Relaxed structures from a DFT study of atomic O adsorbed on Ru(10-15) precovered with 5.9 O per nm²

They can include metastable forms and reference structures, such as a clean host or a free molecule. Learned potentials proposed many of the starting structures, and made any amorphous part.

A slab (O11Ru100), relaxed in rev-vdW-DF2 with the first 50 atoms held:
111
Lattice="14.2115 0 0 -6.4626 11.9131 0 0 0 22.5" pbc="T T F"
Ru 7.378 0.919 6
Ru 6.086 3.301 6
Ru 4.793 5.684 6
Ru 3.501 8.067 6
Ru 2.208 10.449 6
Ru 0.273 0.148 6.134
Ru -1.02 2.53 6.134
Ru -2.312 4.913 6.134
Ru -3.605 7.296 6.134
Ru -4.897 9.678 6.134
Ru 4.793 1.058 6.804
Ru 3.501 3.441 6.804
Ru 2.208 5.824 6.804
Ru 0.916 8.206 6.804
Ru -0.377 10.589 6.804
Ru 11.899 0.287 6.937
Ru 10.607 2.67 6.937
Ru 9.314 5.053 6.937
Ru 8.022 7.435 6.937
Ru 6.729 9.818 6.937
Ru 2.208 1.198 7.607
Ru 0.916 3.581 7.607
Ru -0.377 5.963 7.607
Ru -1.669 8.346 7.607
Ru -2.962 10.729 7.607
Ru 9.314 0.427 7.741
Ru 8.022 2.81 7.741
Ru 6.729 5.192 7.741
Ru 5.437 7.575 7.741
Ru 4.144 9.957 7.741
Ru -0.377 1.338 8.411
Ru -1.669 3.72 8.411
Ru -2.962 6.103 8.411
Ru -4.254 8.485 8.411
Ru -5.547 10.868 8.411
Ru 6.729 0.567 8.544
Ru 5.437 2.949 8.544
Ru 4.144 5.332 8.544
Ru 2.852 7.714 8.544
Ru 1.559 10.097 8.544
Ru 11.25 1.477 9.214
Ru 9.957 3.86 9.214
Ru 8.665 6.242 9.214
Ru 7.372 8.625 9.214
Ru 6.08 11.008 9.214
Ru 4.144 0.706 9.348
Ru 2.852 3.089 9.348
Ru 1.559 5.471 9.348
Ru 0.267 7.854 9.348
Ru -1.026 10.237 9.348
Ru 8.68 1.616 10.005
Ru 7.376 4.01 10.02
Ru 6.059 6.373 9.982
Ru 4.804 8.772 10.007
Ru 3.498 11.143 9.991
Ru 1.579 0.859 10.131
Ru 0.267 3.233 10.142
Ru -1.003 5.616 10.133
Ru -2.304 8.001 10.135
Ru -3.599 10.377 10.135
Ru 6.073 1.76 10.792
Ru 4.77 4.124 10.78
Ru 3.496 6.523 10.8
Ru 2.22 8.919 10.794
Ru 0.91 11.276 10.781
Ru 13.163 0.966 10.93
Ru 11.858 3.366 10.936
Ru 10.567 5.739 10.939
Ru 9.316 8.133 10.933
Ru 7.979 10.491 10.94
Ru 2.157 4.237 11.597
Ru 0.882 6.647 11.643
Ru -0.407 9.026 11.64
Ru -1.729 11.418 11.587
Ru 3.471 1.888 11.674
Ru 5.405 10.641 11.728
Ru 10.6 1.075 11.752
Ru 9.268 3.486 11.849
Ru 8.046 5.895 11.773
Ru 6.708 8.316 11.788
Ru 0.946 2.058 12.361
Ru -0.323 4.44 12.364
Ru -1.624 6.827 12.356
Ru -2.89 9.234 12.364
Ru -4.236 11.581 12.359
Ru 8.051 1.328 12.468
Ru 6.7 3.552 12.549
Ru 5.419 5.979 12.484
Ru 4.117 8.359 12.531
Ru 2.769 10.871 12.54
Ru 12.517 2.17 13.134
Ru 7.369 11.697 13.15
Ru 11.265 4.589 13.156
O 7.001 6.89 13.2
Ru 10.019 6.954 13.154
Ru 8.697 9.368 13.154
Ru 5.395 1.415 13.294
Ru 4.208 3.776 13.281
Ru 2.837 6.276 13.294
Ru 0.32 10.859 13.295
Ru 1.715 8.65 13.352
O 8.34 2.992 13.602
O -0.038 1.534 14.025
O -1.292 3.905 14.022
O -3.852 8.711 14.028
O -2.538 6.319 14.064
O -5.175 11.102 14.068
O 1.965 10.399 14.347
O 3.315 7.91 14.354
O 5.775 0.098 14.509
O 3.312 4.811 14.508

A slab (O11Ru100), relaxed in rev-vdW-DF2 with the first 50 atoms held:
111
Lattice="14.2115 0 0 -6.4626 11.9131 0 0 0 22.5" pbc="T T F"
Ru 7.378 0.919 6
Ru 6.086 3.301 6
Ru 4.793 5.684 6
Ru 3.501 8.067 6
Ru 2.208 10.449 6
Ru 0.273 0.148 6.134
Ru -1.02 2.53 6.134
Ru -2.312 4.913 6.134
Ru -3.605 7.296 6.134
Ru -4.897 9.678 6.134
Ru 4.793 1.058 6.804
Ru 3.501 3.441 6.804
Ru 2.208 5.824 6.804
Ru 0.916 8.206 6.804
Ru -0.377 10.589 6.804
Ru 11.899 0.287 6.937
Ru 10.607 2.67 6.937
Ru 9.314 5.053 6.937
Ru 8.022 7.435 6.937
Ru 6.729 9.818 6.937
Ru 2.208 1.198 7.607
Ru 0.916 3.581 7.607
Ru -0.377 5.963 7.607
Ru -1.669 8.346 7.607
Ru -2.962 10.729 7.607
Ru 9.314 0.427 7.741
Ru 8.022 2.81 7.741
Ru 6.729 5.192 7.741
Ru 5.437 7.575 7.741
Ru 4.144 9.957 7.741
Ru -0.377 1.338 8.411
Ru -1.669 3.72 8.411
Ru -2.962 6.103 8.411
Ru -4.254 8.485 8.411
Ru -5.547 10.868 8.411
Ru 6.729 0.567 8.544
Ru 5.437 2.949 8.544
Ru 4.144 5.332 8.544
Ru 2.852 7.714 8.544
Ru 1.559 10.097 8.544
Ru 11.25 1.477 9.214
Ru 9.957 3.86 9.214
Ru 8.665 6.242 9.214
Ru 7.372 8.625 9.214
Ru 6.08 11.008 9.214
Ru 4.144 0.706 9.348
Ru 2.852 3.089 9.348
Ru 1.559 5.471 9.348
Ru 0.267 7.854 9.348
Ru -1.026 10.237 9.348
Ru 8.644 1.61 9.977
Ru 7.39 4.008 10.009
Ru 6.083 6.384 9.995
Ru 4.794 8.759 10.011
Ru 3.504 11.163 10.029
Ru 1.58 0.85 10.138
Ru 0.282 3.237 10.135
Ru -1.017 5.615 10.142
Ru -2.299 8.006 10.144
Ru -3.604 10.38 10.145
Ru 6.076 1.758 10.797
Ru 4.802 4.157 10.793
Ru 3.506 6.525 10.805
Ru 2.192 8.912 10.784
Ru 0.911 11.276 10.807
Ru 13.164 0.986 10.933
Ru 11.899 3.376 10.935
Ru 10.563 5.726 10.939
Ru 9.291 8.113 10.93
Ru 8.002 10.515 10.929
Ru 3.464 1.878 11.645
Ru 2.173 4.253 11.63
Ru 0.844 6.662 11.584
Ru -1.72 11.386 11.593
Ru 7.983 5.874 11.736
Ru -0.406 9.027 11.686
Ru 5.446 10.661 11.711
Ru 10.627 1.094 11.779
Ru 9.293 3.544 11.792
Ru 6.675 8.246 11.766
Ru 0.957 2.062 12.361
Ru -0.309 4.464 12.366
Ru -1.631 6.824 12.375
Ru -2.929 9.208 12.366
Ru -4.198 11.59 12.367
Ru 7.989 1.213 12.494
Ru 6.693 3.593 12.523
Ru 4.209 8.416 12.505
Ru 2.82 10.821 12.503
Ru 5.374 6.098 12.556
Ru 12.595 2.186 13.149
Ru 9.947 6.929 13.144
Ru 8.631 9.31 13.13
Ru 7.37 11.724 13.142
O 9.592 2.105 13.202
Ru 11.277 4.598 13.155
Ru 5.42 1.509 13.299
Ru 4.3 3.858 13.347
Ru 2.873 6.057 13.32
Ru 1.499 8.529 13.325
Ru 0.258 10.941 13.298
O 3.24 9.465 13.871
O -1.274 3.939 14.029
O -3.921 8.682 14.022
O -5.19 11.049 14.014
O 0.033 1.537 14.06
O -2.594 6.334 14.059
O 4.523 5.609 14.343
O 5.903 3.145 14.355
O 5.845 0.053 14.538
O 1.717 7.056 14.455

A slab (O11Ru100), relaxed in rev-vdW-DF2 with the first 50 atoms held:
111
Lattice="14.2115 0 0 -6.4626 11.9131 0 0 0 22.5" pbc="T T F"
Ru 7.378 0.919 6
Ru 6.086 3.301 6
Ru 4.793 5.684 6
Ru 3.501 8.067 6
Ru 2.208 10.449 6
Ru 0.273 0.148 6.134
Ru -1.02 2.53 6.134
Ru -2.312 4.913 6.134
Ru -3.605 7.296 6.134
Ru -4.897 9.678 6.134
Ru 4.793 1.058 6.804
Ru 3.501 3.441 6.804
Ru 2.208 5.824 6.804
Ru 0.916 8.206 6.804
Ru -0.377 10.589 6.804
Ru 11.899 0.287 6.937
Ru 10.607 2.67 6.937
Ru 9.314 5.053 6.937
Ru 8.022 7.435 6.937
Ru 6.729 9.818 6.937
Ru 2.208 1.198 7.607
Ru 0.916 3.581 7.607
Ru -0.377 5.963 7.607
Ru -1.669 8.346 7.607
Ru -2.962 10.729 7.607
Ru 9.314 0.427 7.741
Ru 8.022 2.81 7.741
Ru 6.729 5.192 7.741
Ru 5.437 7.575 7.741
Ru 4.144 9.957 7.741
Ru -0.377 1.338 8.411
Ru -1.669 3.72 8.411
Ru -2.962 6.103 8.411
Ru -4.254 8.485 8.411
Ru -5.547 10.868 8.411
Ru 6.729 0.567 8.544
Ru 5.437 2.949 8.544
Ru 4.144 5.332 8.544
Ru 2.852 7.714 8.544
Ru 1.559 10.097 8.544
Ru 11.25 1.477 9.214
Ru 9.957 3.86 9.214
Ru 8.665 6.242 9.214
Ru 7.372 8.625 9.214
Ru 6.08 11.008 9.214
Ru 4.144 0.706 9.348
Ru 2.852 3.089 9.348
Ru 1.559 5.471 9.348
Ru 0.267 7.854 9.348
Ru -1.026 10.237 9.348
Ru 8.681 1.624 10.006
Ru 7.379 3.999 9.992
Ru 6.091 6.384 10.004
Ru 4.798 8.778 10.024
Ru 3.478 11.141 9.98
Ru 1.572 0.852 10.136
Ru 0.275 3.226 10.132
Ru -1.016 5.621 10.133
Ru -2.319 7.996 10.138
Ru -3.592 10.379 10.136
Ru 6.092 1.773 10.788
Ru 4.799 4.143 10.788
Ru 3.485 6.512 10.811
Ru 2.188 8.897 10.816
Ru 0.911 11.29 10.795
Ru 13.191 0.992 10.932
Ru 11.858 3.344 10.938
Ru 10.582 5.728 10.931
Ru 9.292 8.129 10.928
Ru 7.991 10.516 10.932
Ru 3.471 1.88 11.636
Ru 2.148 4.279 11.603
Ru 0.884 6.648 11.631
Ru -0.421 9.001 11.606
Ru -1.704 11.412 11.642
Ru 9.29 3.495 11.731
Ru 10.587 1.16 11.794
Ru 7.979 5.862 11.757
Ru 6.69 8.255 11.756
Ru 5.464 10.626 11.777
Ru 0.986 2.084 12.365
Ru -0.344 4.444 12.358
Ru 5.426 6.077 12.447
Ru -1.628 6.826 12.36
Ru -2.909 9.208 12.363
Ru -4.212 11.586 12.361
Ru 7.979 1.222 12.526
Ru 6.667 3.701 12.544
Ru 4.104 8.347 12.473
Ru 2.811 10.748 12.497
Ru 11.246 4.549 13.146
Ru 9.921 6.929 13.129
Ru 8.646 9.332 13.138
Ru 7.426 11.716 13.148
Ru 12.576 2.216 13.152
O 4.421 11.624 13.198
Ru 5.585 1.498 13.338
Ru 4.217 3.748 13.287
Ru 2.883 6.164 13.343
Ru 0.28 11.029 13.296
Ru 1.57 8.606 13.352
O 0.025 1.558 14.028
O -2.624 6.304 14.012
O -3.906 8.669 14.008
O -1.29 3.955 14.052
O -5.141 11.057 14.054
O 5.854 3.227 14.349
O 7.175 0.778 14.356
O 3.385 4.823 14.603
O 2.021 7.276 14.642
O 0.728 9.76 14.627

A slab (O11Ru100), relaxed in rev-vdW-DF2 with the first 50 atoms held:
111
Lattice="14.2115 0 0 -6.4626 11.9131 0 0 0 22.5" pbc="T T F"
Ru 7.378 0.919 6
Ru 6.086 3.301 6
Ru 4.793 5.684 6
Ru 3.501 8.067 6
Ru 2.208 10.449 6
Ru 0.273 0.148 6.134
Ru -1.02 2.53 6.134
Ru -2.312 4.913 6.134
Ru -3.605 7.296 6.134
Ru -4.897 9.678 6.134
Ru 4.793 1.058 6.804
Ru 3.501 3.441 6.804
Ru 2.208 5.824 6.804
Ru 0.916 8.206 6.804
Ru -0.377 10.589 6.804
Ru 11.899 0.287 6.937
Ru 10.607 2.67 6.937
Ru 9.314 5.053 6.937
Ru 8.022 7.435 6.937
Ru 6.729 9.818 6.937
Ru 2.208 1.198 7.607
Ru 0.916 3.581 7.607
Ru -0.377 5.963 7.607
Ru -1.669 8.346 7.607
Ru -2.962 10.729 7.607
Ru 9.314 0.427 7.741
Ru 8.022 2.81 7.741
Ru 6.729 5.192 7.741
Ru 5.437 7.575 7.741
Ru 4.144 9.957 7.741
Ru -0.377 1.338 8.411
Ru -1.669 3.72 8.411
Ru -2.962 6.103 8.411
Ru -4.254 8.485 8.411
Ru -5.547 10.868 8.411
Ru 6.729 0.567 8.544
Ru 5.437 2.949 8.544
Ru 4.144 5.332 8.544
Ru 2.852 7.714 8.544
Ru 1.559 10.097 8.544
Ru 11.25 1.477 9.214
Ru 9.957 3.86 9.214
Ru 8.665 6.242 9.214
Ru 7.372 8.625 9.214
Ru 6.08 11.008 9.214
Ru 4.144 0.706 9.348
Ru 2.852 3.089 9.348
Ru 1.559 5.471 9.348
Ru 0.267 7.854 9.348
Ru -1.026 10.237 9.348
Ru 8.679 1.621 10.01
Ru 7.38 3.997 9.993
Ru 6.087 6.379 10
Ru 4.798 8.773 10.034
Ru 3.471 11.141 9.99
Ru 1.574 0.854 10.137
Ru 0.278 3.23 10.14
Ru -1.008 5.626 10.144
Ru -2.315 7.993 10.146
Ru -3.59 10.381 10.138
Ru 6.098 1.77 10.795
Ru 4.798 4.133 10.794
Ru 3.491 6.53 10.81
Ru 2.201 8.889 10.782
Ru 0.915 11.291 10.814
Ru 13.195 0.993 10.93
Ru 11.861 3.345 10.937
Ru 10.577 5.726 10.932
Ru 9.294 8.127 10.929
Ru 7.995 10.516 10.929
Ru 3.468 1.878 11.639
Ru 2.149 4.272 11.593
Ru -0.437 8.996 11.583
Ru -1.71 11.407 11.636
Ru 9.277 3.488 11.735
Ru 0.879 6.654 11.687
Ru 10.582 1.158 11.786
Ru 7.976 5.861 11.753
Ru 6.687 8.25 11.754
Ru 5.479 10.647 11.763
Ru 0.987 2.086 12.368
Ru -0.351 4.435 12.366
Ru 5.437 6.07 12.441
Ru -1.633 6.829 12.372
Ru -2.914 9.206 12.367
Ru -4.211 11.585 12.362
Ru 7.995 1.207 12.541
Ru 6.67 3.702 12.547
Ru 4.198 8.322 12.53
Ru 2.841 10.78 12.553
Ru 11.244 4.541 13.146
Ru 9.914 6.922 13.131
Ru 8.645 9.333 13.137
Ru 7.433 11.718 13.149
Ru 12.574 2.22 13.151
O 4.486 11.693 13.193
Ru 5.576 1.502 13.349
Ru 4.214 3.708 13.292
Ru 2.832 6.17 13.296
Ru 1.501 8.518 13.318
Ru 0.198 11.016 13.334
O 3.24 9.315 13.922
O 0.025 1.56 14.03
O -2.637 6.295 14.018
O -3.912 8.662 14.009
O -1.295 3.953 14.068
O -5.138 11.056 14.059
O 7.166 0.739 14.349
O 5.854 3.237 14.351
O 0.345 9.481 14.445
O 3.24 4.871 14.52

A slab (O11Ru100), relaxed in rev-vdW-DF2 with the first 50 atoms held:
111
Lattice="14.2115 0 0 -6.4626 11.9131 0 0 0 22.5" pbc="T T F"
Ru 7.378 0.919 6
Ru 6.086 3.301 6
Ru 4.793 5.684 6
Ru 3.501 8.067 6
Ru 2.208 10.449 6
Ru 0.273 0.148 6.134
Ru -1.02 2.53 6.134
Ru -2.312 4.913 6.134
Ru -3.605 7.296 6.134
Ru -4.897 9.678 6.134
Ru 4.793 1.058 6.804
Ru 3.501 3.441 6.804
Ru 2.208 5.824 6.804
Ru 0.916 8.206 6.804
Ru -0.377 10.589 6.804
Ru 11.899 0.287 6.937
Ru 10.607 2.67 6.937
Ru 9.314 5.053 6.937
Ru 8.022 7.435 6.937
Ru 6.729 9.818 6.937
Ru 2.208 1.198 7.607
Ru 0.916 3.581 7.607
Ru -0.377 5.963 7.607
Ru -1.669 8.346 7.607
Ru -2.962 10.729 7.607
Ru 9.314 0.427 7.741
Ru 8.022 2.81 7.741
Ru 6.729 5.192 7.741
Ru 5.437 7.575 7.741
Ru 4.144 9.957 7.741
Ru -0.377 1.338 8.411
Ru -1.669 3.72 8.411
Ru -2.962 6.103 8.411
Ru -4.254 8.485 8.411
Ru -5.547 10.868 8.411
Ru 6.729 0.567 8.544
Ru 5.437 2.949 8.544
Ru 4.144 5.332 8.544
Ru 2.852 7.714 8.544
Ru 1.559 10.097 8.544
Ru 11.25 1.477 9.214
Ru 9.957 3.86 9.214
Ru 8.665 6.242 9.214
Ru 7.372 8.625 9.214
Ru 6.08 11.008 9.214
Ru 4.144 0.706 9.348
Ru 2.852 3.089 9.348
Ru 1.559 5.471 9.348
Ru 0.267 7.854 9.348
Ru -1.026 10.237 9.348
Ru 8.672 1.62 10.001
Ru 7.382 4.003 10.015
Ru 6.084 6.38 10.008
Ru 4.797 8.771 10.017
Ru 3.506 11.154 10.019
Ru 1.543 0.839 10.098
Ru 0.261 3.233 10.146
Ru -1.013 5.609 10.141
Ru -2.333 7.993 10.095
Ru -3.613 10.367 10.15
Ru 6.069 1.752 10.814
Ru 4.783 4.134 10.807
Ru 3.484 6.507 10.794
Ru 2.181 8.9 10.805
Ru 0.88 11.281 10.806
Ru 11.886 3.356 10.907
Ru 10.593 5.735 10.927
Ru 9.305 8.123 10.917
Ru 7.997 10.502 10.933
Ru 13.155 0.984 10.964
Ru 2.173 4.299 11.634
Ru 0.918 6.631 11.626
Ru -1.66 11.432 11.618
Ru 10.599 1.173 11.701
Ru 3.525 1.911 11.66
Ru 9.29 3.501 11.734
Ru 7.984 5.884 11.732
Ru 6.739 8.241 11.699
Ru -0.363 9.075 11.664
Ru 5.395 10.629 11.835
Ru 0.861 2.011 12.36
Ru -0.353 4.433 12.371
Ru -1.73 6.739 12.362
Ru -3.135 9.218 12.421
Ru -4.298 11.482 12.372
Ru 8.017 1.253 12.453
Ru 6.728 3.654 12.467
Ru 5.417 6.037 12.455
Ru 4.128 8.459 12.501
Ru 2.883 10.764 12.508
Ru 11.198 4.614 13.123
Ru 9.897 6.857 13.091
Ru 8.636 9.397 13.163
O 2.452 1.3 13.288
Ru 12.585 2.042 13.273
O -1.509 8.461 13.258
Ru 7.318 11.646 13.292
Ru 5.566 1.464 13.353
Ru 4.247 3.862 13.351
Ru 2.917 6.218 13.358
Ru 1.616 8.546 13.352
Ru 0.397 10.983 13.37
O 4.48 10.14 13.591
O -1.403 3.891 13.987
O 12.607 0.72 14.536
O 7.772 10.173 14.579
O 6.143 0.234 14.701
O 4.884 2.649 14.688
O 3.511 4.993 14.701
O 2.052 7.265 14.701
O 0.798 9.661 14.681

A slab (O10Ru100), relaxed in rev-vdW-DF2 with the first 50 atoms held:
110
Lattice="14.2115 0 0 -6.4626 11.9131 0 0 0 22.5" pbc="T T F"
Ru 7.378 0.919 6
Ru 6.086 3.301 6
Ru 4.793 5.684 6
Ru 3.501 8.067 6
Ru 2.208 10.449 6
Ru 0.273 0.148 6.134
Ru -1.02 2.53 6.134
Ru -2.312 4.913 6.134
Ru -3.605 7.296 6.134
Ru -4.897 9.678 6.134
Ru 4.793 1.058 6.804
Ru 3.501 3.441 6.804
Ru 2.208 5.824 6.804
Ru 0.916 8.206 6.804
Ru -0.377 10.589 6.804
Ru 11.899 0.287 6.937
Ru 10.607 2.67 6.937
Ru 9.314 5.053 6.937
Ru 8.022 7.435 6.937
Ru 6.729 9.818 6.937
Ru 2.208 1.198 7.607
Ru 0.916 3.581 7.607
Ru -0.377 5.963 7.607
Ru -1.669 8.346 7.607
Ru -2.962 10.729 7.607
Ru 9.314 0.427 7.741
Ru 8.022 2.81 7.741
Ru 6.729 5.192 7.741
Ru 5.437 7.575 7.741
Ru 4.144 9.957 7.741
Ru -0.377 1.338 8.411
Ru -1.669 3.72 8.411
Ru -2.962 6.103 8.411
Ru -4.254 8.485 8.411
Ru -5.547 10.868 8.411
Ru 6.729 0.567 8.544
Ru 5.437 2.949 8.544
Ru 4.144 5.332 8.544
Ru 2.852 7.714 8.544
Ru 1.559 10.097 8.544
Ru 11.25 1.477 9.214
Ru 9.957 3.86 9.214
Ru 8.665 6.242 9.214
Ru 7.372 8.625 9.214
Ru 6.08 11.008 9.214
Ru 4.144 0.706 9.348
Ru 2.852 3.089 9.348
Ru 1.559 5.471 9.348
Ru 0.267 7.854 9.348
Ru -1.026 10.237 9.348
Ru 8.678 1.611 10.003
Ru 7.378 4.01 10.028
Ru 6.056 6.373 9.981
Ru 4.805 8.774 10.008
Ru 3.499 11.143 9.992
Ru 1.581 0.861 10.134
Ru 0.264 3.241 10.147
Ru -1.007 5.609 10.122
Ru -2.314 8.007 10.117
Ru -3.596 10.371 10.138
Ru 6.072 1.758 10.792
Ru 4.769 4.127 10.784
Ru 3.496 6.524 10.801
Ru 2.22 8.919 10.794
Ru 0.91 11.275 10.782
Ru 13.169 0.966 10.933
Ru 11.852 3.367 10.925
Ru 10.576 5.744 10.941
Ru 9.314 8.127 10.926
Ru 7.981 10.493 10.945
Ru 2.152 4.238 11.601
Ru 0.89 6.641 11.64
Ru -0.41 9.035 11.636
Ru -1.732 11.414 11.591
Ru 3.472 1.89 11.674
Ru 5.409 10.643 11.73
Ru 10.608 1.08 11.755
Ru 9.26 3.485 11.83
Ru 8.049 5.886 11.758
Ru 6.714 8.319 11.785
Ru -1.659 6.817 12.287
Ru 0.945 2.065 12.367
Ru -0.361 4.465 12.367
Ru -2.893 9.188 12.366
Ru -4.234 11.577 12.363
Ru 8.051 1.329 12.467
Ru 6.703 3.552 12.547
Ru 5.427 5.984 12.482
Ru 4.118 8.36 12.532
Ru 2.771 10.87 12.541
Ru 12.52 2.168 13.134
Ru 11.207 4.659 13.138
Ru 10.051 6.878 13.14
O 7.028 6.899 13.19
Ru 8.702 9.379 13.161
Ru 7.382 11.708 13.158
Ru 5.399 1.416 13.294
Ru 4.211 3.777 13.283
Ru 2.84 6.276 13.294
Ru 1.714 8.649 13.349
Ru 0.321 10.857 13.293
O 8.346 2.997 13.599
O -0.03 1.559 14.037
O -1.384 3.974 14.012
O -3.841 8.609 14.028
O -5.154 11.107 14.082
O 1.966 10.397 14.348
O 3.313 7.912 14.355
O 5.783 0.101 14.511
O 3.32 4.817 14.511
